Relaxed structures from a DFT study of an O vacancy holding one H in amorphous In-Ga oxide (In:Ga = 1:1)

They can include metastable forms and reference structures, such as a clean host or a free molecule. Learned potentials proposed many of the starting structures, and made any amorphous part.

A periodic cell (Ga36HIn36O107, charge +1), relaxed in HSE06:
180
Lattice="13.1634 0 0 0 13.1634 0 0 0 13.1634" pbc="T T T"
In 8.617 6.792 0.139
O 11.7 3.152 0.402
In 0.699 10.139 0.444
O 11.805 10.74 0.368
Ga 8.524 12.183 0.462
Ga 2.093 0.466 0.594
O 7.393 5.191 0.618
O 2.598 9.207 0.605
O 6.719 12.661 0.795
O 10.226 5.522 0.889
O 10.328 8.133 0.883
O 10.091 0.105 1.055
O 1.524 12.007 1.075
O 3.837 0.762 1.226
O 1.044 1.867 1.176
O 6.151 2.628 1.287
O 9.234 2.777 1.446
Ga 5.498 5.372 1.492
In 2.749 7.346 1.615
Ga 5.907 8.553 1.653
In 4.87 12.024 1.665
O 9.102 11.085 1.835
Ga 4.453 2.357 1.922
Ga 10.737 3.831 1.945
O 3.936 4.152 1.894
O 4.805 7.095 1.861
O 7.588 7.72 1.894
Ga 11.057 6.769 2.135
In 11.213 11.58 2.249
In 9.059 9.211 2.499
O 5.592 10.169 2.494
Ga 9.687 1.097 2.551
O 1.721 5.778 2.583
O 0.351 10.197 2.622
In 7.584 3.295 2.82
O 11.808 5.134 2.816
O 12.771 12.78 2.848
In 0.064 1.626 3.022
Ga 1.253 11.856 2.952
O 11.128 2.282 3.119
O 6.527 5.141 3.067
O 3.207 11.526 3.118
O 8.015 1.272 3.199
Ga 2.611 4.262 3.188
O 12.584 7.524 3.247
O 9.731 7.359 3.394
Ga 7.972 6.309 3.461
O 2.467 8.364 3.474
Ga 0.186 5.784 3.571
O 4.113 2.135 3.7
O 1.038 3.396 3.724
O 9.109 4.752 3.729
O 10.676 10.11 3.811
Ga 0.688 8.918 3.903
O 5.556 12.587 3.862
O 10.235 12.994 3.96
O 7.645 9.479 4.07
Ga 3.276 9.943 4.065
O 1.718 0.233 4.205
Ga 6.312 10.806 4.207
In 3.75 0.194 4.587
O 6.642 2.771 4.819
O 3.52 4.581 4.758
In 7.15 0.6 4.945
In 10.998 8.289 4.939
O 1.68 10.288 4.989
Ga 4.891 3.373 5.065
O 4.796 9.917 5.121
In 10.722 1.516 5.171
O 12.756 1.542 5.216
O 7.527 7.033 5.156
In 9.666 11.406 5.256
O 7.621 11.738 5.292
Ga 9.918 4.984 5.428
O 0.745 5.559 5.357
O 12.965 8.558 5.661
Ga 8.022 8.75 5.698
In 0.399 3.433 5.788
Ga 0.972 0.407 5.917
O 11.044 6.404 5.87
O 11.059 3.564 5.955
O 8.835 1.551 6.089
O 4.401 1.866 6.175
O 4.782 6.922 6.154
O 9.659 9.387 6.229
In 2.968 5.859 6.279
H 5.276 1.498 6.428
O 8.418 4.966 6.519
Ga 6.707 5.997 6.472
Ga 5.008 8.665 6.476
O 5.675 4.423 6.553
O 0.012 12.207 6.585
In 0.559 10.214 6.732
O 3.038 12.692 6.705
O 1.545 1.945 6.837
In 7.525 3.147 6.847
O 10.321 12.691 6.895
In 12.894 6.604 6.955
O 6.768 9.063 6.983
O 1.745 7.011 7.564
Ga 6.399 0.114 7.744
O 13.1 4.303 7.729
Ga 9.431 0.915 7.835
In 3.27 1.295 7.868
O 3.062 4.49 7.862
O 4.175 9.214 8.011
O 5.626 11.581 8.039
In 11.18 3.528 8.109
In 3.477 11.182 8.157
In 11.931 12.395 8.239
O 9.236 2.748 8.297
O 6.537 6.353 8.301
O 12.056 10.233 8.251
Ga 6.707 10.182 8.481
O 1.59 10.289 8.495
O 11.393 1.404 8.643
In 5.001 4.922 8.634
O 7.983 0.303 8.799
O 5.179 1.123 8.802
O 6.758 3.428 8.847
O 12.31 7.428 8.762
O 9.459 7.823 9.04
In 1.404 3.681 9.111
In 10.188 9.777 9.064
O 8.316 10.576 9.176
Ga 2.128 6.73 9.335
O 10.433 4.989 9.367
O 2.466 1.988 9.587
Ga 10.85 6.752 9.603
O 0.255 13.059 9.62
O 3.981 6.72 9.706
Ga 4.476 8.475 9.707
In 7.66 7.212 9.844
O 6.299 8.885 9.842
In 0.17 9.371 9.824
O 10.528 11.912 9.88
In 8.601 3.797 9.971
O 3.276 12.277 9.96
Ga 5.738 2.383 10.056
Ga 12.387 1.305 10.28
O 4.531 3.782 10.353
O 1.782 5.249 10.365
In 8.438 12.321 10.48
O 1.253 7.805 10.565
O 13.122 2.916 10.657
Ga 1.562 12.321 10.688
O 3.725 9.628 10.835
O 7.729 5.43 10.925
O 11.39 9.473 10.933
O 6.351 11.652 10.88
Ga 4.69 12.314 11.21
Ga 3.139 1.85 11.273
O 0.575 10.925 11.403
O 4.879 1.072 11.499
O 6.939 2.847 11.498
O 9.923 3.313 11.475
O 10.84 6.811 11.493
In 3.395 5.02 11.74
In 7.064 9.835 11.742
In 11.571 11.597 11.686
O 11.633 0.559 11.772
O 8.087 8.039 11.784
O 2.001 0.502 11.917
Ga 0.85 6.815 12.124
O 8.464 0.548 12.165
Ga 6.705 4.564 12.2
In 11.121 4.829 12.173
O 8.766 11.027 12.167
O 2.593 3.186 12.376
O 13.112 5.243 12.498
Ga 11.316 8.402 12.465
Ga 3.89 9.74 12.614
In 10.187 1.731 12.785
In 0.531 3.217 12.769
O 5.116 5.214 12.789
O 4.149 11.579 12.835
In 6.622 1.298 12.93
O 2.469 6.484 12.901
O 13.07 8.176 13.012
O 5.614 9.121 13.071

A periodic cell (Ga36HIn36O107, charge +1), relaxed in r2SCAN:
180
Lattice="13.1634 0 0 0 13.1634 0 0 0 13.1634" pbc="T T T"
In 8.656 6.764 0.103
O 11.755 10.633 0.316
O 11.711 3.135 0.42
In 0.717 10.144 0.423
Ga 8.538 12.168 0.454
Ga 2.091 0.453 0.596
O 7.427 5.167 0.661
O 2.618 9.217 0.661
O 6.711 12.606 0.773
O 10.249 5.494 0.894
O 10.321 8.127 0.918
O 10.108 0.074 1.075
O 1.514 12.004 1.108
O 3.862 0.755 1.157
O 1.073 1.863 1.214
O 6.149 2.649 1.25
O 9.225 2.742 1.451
Ga 5.49 5.376 1.504
In 2.729 7.327 1.633
Ga 5.897 8.514 1.619
In 4.84 12.011 1.633
Ga 4.427 2.384 1.828
O 3.918 4.186 1.819
O 9.098 11.067 1.835
O 4.787 7.086 1.89
O 7.58 7.715 1.894
Ga 10.734 3.803 1.961
Ga 11.061 6.738 2.147
In 11.23 11.527 2.223
In 9.054 9.185 2.493
O 5.539 10.125 2.459
Ga 9.662 1.058 2.579
O 1.738 5.74 2.581
O 0.294 10.181 2.578
In 7.575 3.291 2.803
O 11.785 5.097 2.867
O 12.746 12.749 2.875
Ga 1.236 11.839 3.012
In 0.08 1.6 3.061
O 11.108 2.246 3.139
O 6.509 5.152 3.082
O 3.234 11.552 3.116
O 7.968 1.216 3.194
Ga 2.641 4.203 3.188
O 12.579 7.476 3.247
O 9.716 7.336 3.414
Ga 7.964 6.296 3.459
O 2.43 8.354 3.502
O 4.045 2.186 3.596
Ga 0.207 5.706 3.57
O 0.995 3.441 3.718
O 9.11 4.734 3.722
O 10.699 10.068 3.821
Ga 0.637 8.898 3.861
O 5.619 12.539 3.918
Ga 3.229 9.95 4.04
O 10.202 12.954 3.984
O 7.661 9.598 4.098
Ga 6.197 10.738 4.143
O 1.714 0.264 4.198
In 3.768 0.266 4.597
O 3.555 4.557 4.746
O 6.664 2.834 4.77
O 1.6 10.397 4.881
In 7.075 0.703 4.998
In 11.003 8.242 4.952
Ga 4.873 3.28 5.099
O 7.483 7.081 5.133
O 4.74 9.897 5.119
In 10.734 1.488 5.2
O 12.77 1.514 5.229
In 9.811 11.377 5.301
Ga 9.925 4.967 5.42
O 0.763 5.564 5.374
O 7.678 11.721 5.476
O 12.987 8.547 5.652
Ga 8.009 8.771 5.71
In 0.325 3.447 5.795
O 11.044 6.384 5.908
Ga 1.046 0.402 5.979
O 4.504 1.709 6.036
O 11.091 3.57 5.97
O 8.835 1.586 6.098
O 4.771 6.913 6.191
In 2.961 5.79 6.282
O 9.663 9.381 6.263
H 7.355 11.642 6.386
O 8.411 5.006 6.499
Ga 6.681 6.012 6.455
Ga 4.988 8.662 6.498
O 13.113 12.225 6.528
O 5.671 4.413 6.569
In 0.542 10.244 6.69
O 2.882 12.784 6.716
O 1.473 2.023 6.892
In 7.51 3.183 6.856
O 10.303 12.721 6.913
In 12.909 6.596 6.986
O 6.743 9.138 6.973
O 1.777 6.968 7.59
Ga 6.369 0.272 7.729
In 3.365 1.569 7.723
O 3.105 4.327 7.825
O 13.092 4.378 7.763
Ga 9.435 0.975 7.865
O 5.63 11.672 7.916
O 4.21 9.299 8.032
In 3.443 11.283 8.115
In 11.193 3.579 8.156
O 12.039 10.246 8.205
In 11.936 12.415 8.233
O 9.244 2.826 8.288
O 6.544 6.375 8.295
Ga 6.615 10.234 8.524
O 1.584 10.295 8.46
In 5.008 4.926 8.65
O 11.369 1.423 8.663
O 7.967 0.41 8.836
O 5.171 1.18 8.815
O 12.312 7.474 8.78
O 6.764 3.469 8.881
O 9.455 7.824 9.029
In 10.156 9.791 8.995
In 1.395 3.632 9.105
O 8.287 10.639 9.073
Ga 2.121 6.719 9.371
O 10.486 5.02 9.485
O 2.479 1.931 9.553
O 0.243 13.056 9.627
O 3.988 6.711 9.68
Ga 10.861 6.809 9.667
Ga 4.451 8.48 9.706
In 0.157 9.359 9.789
O 10.509 11.921 9.846
In 7.655 7.218 9.852
O 6.28 8.901 9.856
In 8.605 3.804 10.006
O 3.28 12.247 9.981
Ga 5.756 2.397 10.087
Ga 12.377 1.302 10.299
O 4.526 3.774 10.379
O 1.802 5.211 10.361
In 8.432 12.335 10.451
O 1.244 7.799 10.583
O 13.113 2.916 10.669
Ga 1.562 12.317 10.685
O 3.646 9.583 10.841
O 6.332 11.621 10.8
O 11.38 9.469 10.901
O 7.779 5.456 10.992
Ga 3.141 1.832 11.243
Ga 4.69 12.31 11.206
O 0.577 10.914 11.402
O 4.894 1.06 11.498
O 6.966 2.851 11.516
O 9.944 3.274 11.48
O 10.838 6.857 11.557
In 11.553 11.577 11.651
O 11.643 0.534 11.794
In 3.402 5.003 11.769
O 8.107 8.062 11.782
In 7.061 9.841 11.756
O 1.982 0.502 11.916
In 11.139 4.823 12.139
Ga 0.84 6.819 12.145
O 8.785 11.024 12.139
O 8.47 0.528 12.18
Ga 6.727 4.557 12.241
O 2.615 3.153 12.393
O 13.127 5.236 12.517
Ga 11.324 8.493 12.519
Ga 3.873 9.704 12.609
In 10.199 1.712 12.815
In 0.545 3.202 12.798
O 5.15 5.277 12.781
O 4.14 11.549 12.814
In 6.624 1.275 12.936
O 2.48 6.501 12.892
O 13.081 8.177 13.044
O 5.601 9.08 13.043

A periodic cell (Ga36HIn36O107, charge +1), relaxed in HSE06:
180
Lattice="13.1634 0 0 0 13.1634 0 0 0 13.1634" pbc="T T T"
In 8.626 6.805 0.127
O 11.685 3.151 0.416
O 11.805 10.731 0.361
In 0.709 10.141 0.455
Ga 8.506 12.186 0.464
Ga 2.079 0.47 0.587
O 7.395 5.216 0.6
O 2.599 9.196 0.621
O 6.692 12.652 0.794
O 10.221 5.523 0.899
O 10.328 8.138 0.894
O 10.073 0.109 1.079
O 1.546 12.004 1.092
O 3.841 0.767 1.176
O 1.031 1.86 1.183
O 6.157 2.64 1.279
O 9.214 2.766 1.481
Ga 5.498 5.372 1.485
In 2.739 7.327 1.625
Ga 5.894 8.528 1.606
In 4.821 12.023 1.624
O 9.103 11.088 1.831
Ga 4.442 2.377 1.867
O 3.928 4.174 1.859
O 4.796 7.087 1.862
O 7.586 7.751 1.883
Ga 10.724 3.821 1.967
Ga 11.056 6.761 2.141
In 11.216 11.585 2.231
O 5.539 10.147 2.428
In 9.058 9.217 2.493
Ga 9.657 1.085 2.585
O 1.74 5.758 2.603
O 0.351 10.201 2.616
In 7.567 3.285 2.843
O 11.802 5.124 2.825
O 12.77 12.775 2.842
O 6.545 5.159 3.045
Ga 1.258 11.865 2.977
In 0.079 1.613 3.053
O 11.117 2.265 3.134
O 3.234 11.541 3.124
Ga 2.64 4.23 3.205
O 7.988 1.24 3.254
O 12.578 7.504 3.251
O 9.716 7.366 3.395
Ga 7.979 6.304 3.463
O 2.439 8.359 3.476
O 4.086 2.156 3.628
Ga 0.197 5.749 3.572
O 1.027 3.407 3.723
O 9.122 4.753 3.734
O 10.704 10.098 3.801
Ga 0.662 8.912 3.894
O 5.613 12.54 3.943
O 10.236 12.976 3.985
O 7.634 9.587 4.07
Ga 3.232 9.944 4.05
Ga 6.19 10.743 4.117
O 1.725 0.232 4.218
In 3.773 0.261 4.621
O 6.657 2.836 4.806
O 3.54 4.54 4.776
In 11.003 8.261 4.937
In 7.07 0.7 5.036
O 1.647 10.32 4.964
Ga 4.858 3.261 5.138
O 7.494 7.075 5.134
O 4.76 9.88 5.094
In 10.738 1.532 5.178
O 12.768 1.519 5.228
In 9.832 11.393 5.295
Ga 9.924 4.982 5.434
O 0.742 5.548 5.364
O 7.711 11.714 5.444
O 12.966 8.558 5.66
Ga 8.003 8.781 5.682
In 0.374 3.429 5.792
O 11.044 6.401 5.886
Ga 1.028 0.382 5.975
O 11.083 3.58 5.966
O 8.868 1.58 6.103
O 4.473 1.698 6.066
O 4.777 6.925 6.172
O 9.658 9.383 6.198
In 2.98 5.809 6.291
H 7.394 11.64 6.35
O 8.404 4.996 6.497
Ga 6.681 6.008 6.452
Ga 5.003 8.669 6.488
O 5.667 4.417 6.58
O 13.119 12.204 6.559
In 0.542 10.226 6.724
O 2.893 12.739 6.741
O 1.497 1.987 6.876
In 7.518 3.177 6.861
O 10.294 12.669 6.947
In 12.903 6.588 6.966
O 6.755 9.145 6.963
O 1.76 6.964 7.572
Ga 6.381 0.249 7.74
In 3.358 1.471 7.746
O 13.099 4.327 7.75
O 3.096 4.394 7.844
Ga 9.434 0.949 7.856
O 5.638 11.651 7.935
O 4.2 9.286 8.012
In 11.192 3.548 8.13
In 3.448 11.25 8.133
O 9.246 2.795 8.295
O 6.54 6.381 8.285
O 12.037 10.233 8.255
In 11.927 12.392 8.252
Ga 6.645 10.229 8.52
O 1.582 10.279 8.482
In 5.013 4.932 8.646
O 11.371 1.404 8.658
O 7.985 0.369 8.838
O 5.184 1.16 8.826
O 12.315 7.438 8.763
O 6.771 3.453 8.867
O 9.467 7.838 9.049
In 1.41 3.638 9.097
In 10.173 9.796 9.095
O 8.3 10.614 9.123
O 10.452 5.003 9.404
Ga 2.118 6.708 9.352
O 2.498 1.951 9.546
Ga 10.859 6.77 9.623
O 0.227 13.037 9.645
O 3.978 6.723 9.655
Ga 4.454 8.48 9.688
In 7.66 7.223 9.83
O 6.28 8.894 9.837
In 0.169 9.356 9.812
O 10.518 11.906 9.902
In 8.611 3.808 9.984
O 3.278 12.241 9.979
Ga 5.75 2.405 10.075
Ga 12.372 1.298 10.293
O 4.541 3.796 10.367
O 1.803 5.209 10.354
In 8.428 12.329 10.475
O 1.23 7.777 10.572
O 13.13 2.897 10.658
Ga 1.564 12.305 10.684
O 3.658 9.576 10.831
O 6.327 11.62 10.809
O 7.729 5.446 10.917
O 11.395 9.473 10.941
Ga 3.132 1.822 11.242
Ga 4.692 12.316 11.204
O 0.581 10.909 11.408
O 4.882 1.063 11.504
O 6.945 2.856 11.513
O 9.92 3.309 11.493
O 10.845 6.822 11.515
In 7.047 9.831 11.739
In 11.598 11.599 11.681
O 11.623 0.559 11.792
In 3.38 4.986 11.765
O 8.094 8.051 11.768
O 1.987 0.49 11.909
Ga 0.839 6.81 12.143
O 8.454 0.542 12.184
Ga 6.703 4.582 12.191
In 11.115 4.831 12.184
O 8.726 11.03 12.164
O 2.588 3.147 12.372
O 13.112 5.228 12.496
Ga 11.323 8.418 12.483
Ga 3.869 9.709 12.597
In 10.177 1.73 12.809
In 0.521 3.201 12.773
O 5.115 5.229 12.78
O 4.149 11.547 12.81
In 6.614 1.301 12.935
O 2.461 6.471 12.906
O 13.072 8.172 13.036
O 5.595 9.082 13.03

A periodic cell (Ga36HIn36O107, charge +1), relaxed in r2SCAN:
180
Lattice="13.1634 0 0 0 13.1634 0 0 0 13.1634" pbc="T T T"
In 8.759 6.762 0.057
O 11.764 10.629 0.23
O 11.818 3.171 0.439
In 0.742 10.149 0.443
Ga 8.551 12.204 0.501
Ga 2.091 0.446 0.633
O 7.716 5.065 0.604
O 2.626 9.222 0.674
O 6.704 12.588 0.665
O 10.403 5.546 0.909
O 10.325 8.171 0.883
O 10.206 0.072 1.073
O 3.871 0.721 1.133
O 1.36 12.062 1.139
O 6.094 2.696 1.183
O 1.132 1.881 1.287
O 9.368 2.807 1.38
Ga 5.312 5.382 1.57
Ga 5.908 8.526 1.61
In 4.871 11.983 1.641
In 2.684 7.363 1.675
Ga 4.414 2.328 1.853
O 3.865 4.136 1.858
O 4.744 7.136 1.918
O 7.593 7.706 1.872
O 9.137 11.109 1.862
Ga 10.85 3.823 1.977
Ga 11.1 6.776 2.174
In 11.295 11.487 2.176
In 9.062 9.2 2.448
O 5.747 10.161 2.419
Ga 9.758 1.11 2.538
In 7.626 3.386 2.594
O 1.733 5.728 2.575
O 0.227 10.183 2.569
O 7.973 1.274 2.829
O 11.765 5.113 2.986
O 6.497 5.185 2.97
O 3.178 11.447 2.988
O 12.698 12.723 3.028
In 0.112 1.559 3.138
Ga 1.217 11.827 3.084
O 11.154 2.256 3.176
Ga 2.589 4.165 3.208
O 12.601 7.493 3.224
Ga 7.957 6.329 3.37
O 9.735 7.377 3.401
O 2.388 8.367 3.544
O 3.995 2.088 3.614
Ga 0.213 5.735 3.582
O 5.615 12.595 3.596
O 0.948 3.448 3.725
O 9.072 4.777 3.677
O 10.675 10.109 3.824
Ga 0.61 8.927 3.872
O 10.04 13.063 4.04
O 7.823 9.697 4.148
Ga 3.23 9.973 4.07
Ga 6.285 10.843 4.174
O 1.723 0.247 4.292
In 7.083 0.686 4.565
O 6.638 2.8 4.566
In 3.81 0.133 4.662
O 3.538 4.479 4.751
O 4.845 9.71 4.938
O 1.56 10.453 4.862
Ga 4.864 3.176 5.034
In 10.971 8.298 4.974
O 7.453 7.07 5.056
In 9.45 11.364 5.129
In 10.713 1.42 5.295
O 12.762 1.552 5.311
Ga 9.896 4.977 5.378
O 0.773 5.59 5.373
O 7.43 11.92 5.362
O 12.956 8.579 5.654
Ga 8.021 8.713 5.684
H 4.07 11.838 5.674
In 0.299 3.487 5.795
O 11.029 6.389 5.873
O 10.954 3.503 5.964
Ga 1.06 0.475 6.101
O 8.436 1.499 6.073
O 4.688 1.622 6.079
O 4.764 6.85 6.161
In 2.954 5.74 6.272
O 9.62 9.42 6.3
Ga 6.652 5.999 6.383
Ga 4.955 8.615 6.419
O 5.672 4.374 6.497
O 8.383 4.992 6.461
O 13.025 12.31 6.524
In 0.437 10.338 6.662
In 7.428 3.193 6.78
O 1.543 2.195 6.88
O 6.731 9.019 6.929
O 10.241 12.897 6.88
In 12.893 6.605 6.983
O 2.56 12.959 7.175
O 1.771 6.91 7.591
Ga 9.049 0.854 7.717
In 3.434 1.657 7.722
O 3.171 4.31 7.836
O 13.054 4.428 7.756
O 4.117 9.238 7.925
O 5.568 11.49 7.981
In 11.191 3.493 8.133
In 3.359 11.255 8.052
O 6.548 6.393 8.228
O 12.006 10.34 8.197
In 11.89 12.563 8.232
O 9.288 2.602 8.305
Ga 6.724 10.112 8.398
O 1.542 10.223 8.404
In 5.041 4.969 8.627
O 11.815 1.556 8.682
O 12.253 7.514 8.749
O 6.812 3.474 8.838
O 5.204 1.236 8.904
O 7.881 0.308 8.985
O 9.426 7.838 9.016
In 10.168 9.786 8.955
Ga 6.147 12.878 8.956
In 1.394 3.642 9.07
O 8.281 10.625 9.17
O 10.391 5.023 9.308
Ga 2.15 6.697 9.365
O 2.536 1.987 9.573
Ga 10.819 6.785 9.632
Ga 4.429 8.511 9.621
O 4.018 6.732 9.663
In 0.147 9.328 9.735
In 7.638 7.18 9.828
O 6.267 8.924 9.824
O 0.188 12.886 9.806
O 10.552 11.965 9.861
In 8.661 3.78 9.964
O 3.343 12.207 9.991
Ga 5.796 2.501 10.124
Ga 12.574 1.349 10.367
O 4.627 3.896 10.404
O 1.872 5.192 10.359
O 1.24 7.778 10.55
In 8.624 12.333 10.582
O 6.274 11.969 10.671
Ga 1.651 12.255 10.707
O 0.131 2.945 10.794
O 3.642 9.561 10.814
O 7.738 5.41 10.912
O 11.412 9.51 10.864
Ga 3.125 1.874 11.28
O 10.057 3.313 11.433
O 0.713 10.825 11.441
Ga 4.599 12.402 11.355
O 7.037 2.842 11.517
O 10.842 6.855 11.526
O 4.872 1.131 11.564
In 11.807 11.647 11.561
O 8.082 8.021 11.747
In 7.034 9.8 11.695
O 11.725 0.582 11.813
In 3.476 5.05 11.785
O 2.044 0.472 11.936
Ga 0.894 6.859 12.148
O 8.558 0.549 12.227
In 11.23 4.845 12.183
O 8.637 10.99 12.199
Ga 6.812 4.555 12.287
O 2.716 3.197 12.461
Ga 11.358 8.571 12.506
O 0.044 5.284 12.558
Ga 3.859 9.641 12.581
In 10.291 1.752 12.809
O 4.123 11.488 12.848
In 6.655 1.287 12.939
In 0.657 3.269 12.89
O 5.238 5.288 12.865
O 2.548 6.554 12.893
O 13.1 8.19 13.042
O 5.595 9.052 13.004

A periodic cell (Ga36HIn36O107, charge +1), relaxed in HSE06:
180
Lattice="13.1634 0 0 0 13.1634 0 0 0 13.1634" pbc="T T T"
In 8.668 6.789 0.051
O 11.821 10.732 0.249
O 11.773 3.184 0.436
In 0.744 10.139 0.44
Ga 2.094 0.467 0.626
O 7.468 5.192 0.594
O 2.627 9.207 0.622
Ga 8.521 12.228 0.574
O 6.698 12.663 0.743
O 10.351 8.161 0.812
O 10.268 5.556 0.857
O 10.179 0.096 1.128
O 1.405 12.058 1.111
O 3.859 0.76 1.158
O 1.093 1.878 1.249
O 6.171 2.625 1.305
O 9.325 2.792 1.449
Ga 5.51 5.398 1.475
In 2.761 7.363 1.639
Ga 5.927 8.56 1.556
In 4.847 12.019 1.631
O 4.818 7.126 1.836
O 7.613 7.762 1.79
Ga 4.457 2.343 1.903
O 3.994 4.167 1.884
O 9.113 11.151 1.948
Ga 10.822 3.787 2
Ga 11.095 6.756 2.094
In 11.335 11.526 2.152
In 9.107 9.184 2.339
O 5.708 10.183 2.371
Ga 9.813 1.103 2.624
O 1.778 5.765 2.551
O 0.277 10.192 2.566
In 7.617 3.339 2.773
O 11.825 5.124 2.814
O 6.566 5.204 3.006
O 3.175 11.45 2.995
Ga 1.24 11.834 3.041
O 12.747 12.756 2.991
In 0.164 1.591 3.125
O 8.128 1.338 3.193
O 11.225 2.243 3.177
Ga 2.668 4.236 3.17
O 12.588 7.484 3.206
O 9.727 7.339 3.321
Ga 8.02 6.306 3.395
Ga 0.233 5.731 3.525
O 2.398 8.375 3.502
O 3.962 2.107 3.639
O 5.598 12.62 3.578
O 1.025 3.482 3.672
O 9.124 4.737 3.692
O 10.719 10.019 3.668
Ga 0.616 8.921 3.863
O 7.806 9.627 4.039
Ga 3.214 9.971 4.069
Ga 6.27 10.826 4.097
O 10.195 12.997 4.084
O 1.732 0.221 4.301
In 3.799 0.134 4.635
O 6.554 2.815 4.636
In 6.957 0.664 4.705
O 3.462 4.477 4.812
In 9.377 11.233 4.819
In 10.975 8.222 4.898
O 4.843 9.733 4.913
O 1.566 10.411 4.898
Ga 4.783 3.174 5.097
O 7.492 7.038 5.069
O 7.446 11.833 5.24
In 10.916 1.305 5.342
O 12.905 1.647 5.31
O 0.784 5.614 5.323
Ga 9.846 4.89 5.425
O 12.916 8.591 5.622
Ga 8.018 8.706 5.618
H 4.133 11.9 5.683
In 0.633 3.498 5.779
O 11.017 6.31 5.834
O 10.75 3.342 5.979
Ga 1.094 0.44 6.107
O 4.596 1.611 6.1
O 4.791 6.904 6.109
O 9.637 9.4 6.12
In 2.977 5.857 6.263
Ga 6.628 5.997 6.391
Ga 4.992 8.661 6.397
O 7.72 1.238 6.538
O 8.3 4.939 6.455
O 12.981 12.344 6.53
O 5.587 4.404 6.554
In 0.388 10.352 6.652
O 10.267 0.003 6.944
O 1.661 2.127 6.913
In 7.305 3.187 6.855
In 12.885 6.585 6.928
O 6.766 9.052 6.897
O 2.519 12.832 7.224
O 1.735 6.983 7.55
O 13.088 4.363 7.668
Ga 8.961 0.901 7.816
In 3.464 1.439 7.798
O 3.078 4.508 7.865
O 4.141 9.226 7.914
O 5.604 11.487 8.032
In 11.207 3.45 8.061
In 3.359 11.179 8.121
O 6.52 6.408 8.236
O 11.978 10.375 8.206
O 9.27 2.642 8.309
In 11.866 12.601 8.26
Ga 6.764 10.106 8.393
O 1.514 10.19 8.371
In 4.994 4.988 8.643
O 11.857 1.583 8.722
O 12.256 7.504 8.682
O 5.255 1.196 8.942
O 6.791 3.536 8.905
O 9.45 7.847 9.001
Ga 6.232 12.854 9.012
In 1.415 3.635 9.054
In 10.193 9.797 9.053
O 7.935 0.321 9.197
O 10.425 4.994 9.238
O 8.296 10.609 9.23
Ga 2.124 6.678 9.313
O 2.571 2.003 9.574
Ga 10.841 6.749 9.553
Ga 4.447 8.493 9.613
O 3.983 6.74 9.651
In 0.157 9.32 9.712
In 7.662 7.187 9.796
O 6.281 8.904 9.794
In 8.693 3.802 9.947
O 10.571 11.947 9.913
O 0.154 12.882 9.863
O 3.334 12.22 9.995
Ga 5.786 2.512 10.13
O 1.82 5.201 10.345
Ga 12.561 1.369 10.409
O 4.573 3.874 10.383
O 1.215 7.758 10.515
O 6.265 11.922 10.724
Ga 1.65 12.267 10.723
In 8.682 12.319 10.694
O 0.176 2.934 10.811
O 3.67 9.579 10.778
O 7.802 5.437 10.914
O 11.441 9.511 10.869
Ga 3.123 1.898 11.294
O 10.892 6.824 11.441
O 0.736 10.817 11.433
Ga 4.596 12.419 11.358
O 7.001 2.862 11.537
O 10.021 3.33 11.461
O 4.866 1.139 11.585
In 7.029 9.816 11.649
In 11.87 11.677 11.575
O 8.098 8.046 11.707
O 11.677 0.606 11.829
In 3.412 5.044 11.762
O 2.058 0.481 11.933
Ga 0.882 6.85 12.123
Ga 6.756 4.596 12.192
In 11.193 4.851 12.204
O 8.548 0.561 12.297
O 8.596 10.991 12.289
Ga 11.364 8.457 12.413
O 2.68 3.209 12.468
Ga 3.86 9.67 12.55
O 0.006 5.29 12.567
In 10.258 1.769 12.85
O 5.17 5.265 12.773
O 4.118 11.508 12.848
In 0.622 3.286 12.889
O 2.518 6.546 12.879
In 6.649 1.32 12.951
O 13.093 8.193 13.007
O 5.599 9.086 12.957
